Relaxed crystal structures

UIr3 (Pm-3m), relaxed in r2SCAN:
{"group": "Pm-3m", "cell": {"a": 4.029}, "sites": [["U", "1a", 0, 0, 0], ["Ir", "3c", 0, 0.5, 0.5]]}

USn3 (Pm-3m), relaxed in r2SCAN:
{"group": "Pm-3m", "cell": {"a": 4.672}, "sites": [["U", "1a", 0, 0, 0], ["Sn", "3c", 0, 0.5, 0.5]]}

UPb3 (Pm-3m), relaxed in r2SCAN:
{"group": "Pm-3m", "cell": {"a": 4.859}, "sites": [["U", "1a", 0, 0, 0], ["Pb", "3c", 0, 0.5, 0.5]]}

UIn3 (Pm-3m), relaxed in r2SCAN:
{"group": "Pm-3m", "cell": {"a": 4.63}, "sites": [["U", "1a", 0, 0, 0], ["In", "3c", 0, 0.5, 0.5]]}

UGe3 (Pm-3m), relaxed in r2SCAN:
{"group": "Pm-3m", "cell": {"a": 4.234}, "sites": [["U", "1a", 0, 0, 0], ["Ge", "3c", 0, 0.5, 0.5]]}

USb2 (P4/nmm), relaxed in r2SCAN:
{"group": "P4/nmm", "origin": 2, "cell": {"a": 4.335, "c": 8.924}, "sites": [["U", "2c", 0.25, 0.25, 0.2802], ["Sb", "2a", 0.75, 0.25, 0], ["Sb", "2c", 0.25, 0.25, 0.6389]]}

USn2Sb (P4/mmm), relaxed in r2SCAN:
{"group": "P4/mmm", "cell": {"a": 4.549, "c": 4.95}, "sites": [["U", "1a", 0, 0, 0], ["Sb", "1c", 0.5, 0.5, 0], ["Sn", "2e", 0, 0.5, 0.5]]}

USn2Bi (P4/mmm), relaxed in r2SCAN:
{"group": "P4/mmm", "cell": {"a": 4.676, "c": 4.926}, "sites": [["U", "1a", 0, 0, 0], ["Bi", "1c", 0.5, 0.5, 0], ["Sn", "2e", 0, 0.5, 0.5]]}

U2Sn5Bi (Pmmm), relaxed in r2SCAN:
{"group": "Pmmm", "cell": {"a": 4.741, "b": 4.843, "c": 9.128}, "sites": [["U", "2q", 0, 0, 0.2541], ["Bi", "1b", 0.5, 0, 0], ["Sn", "1d", 0.5, 0, 0.5], ["Sn", "1e", 0, 0.5, 0], ["Sn", "1g", 0, 0.5, 0.5], ["Sn", "2t", 0.5, 0.5, 0.2565]]}
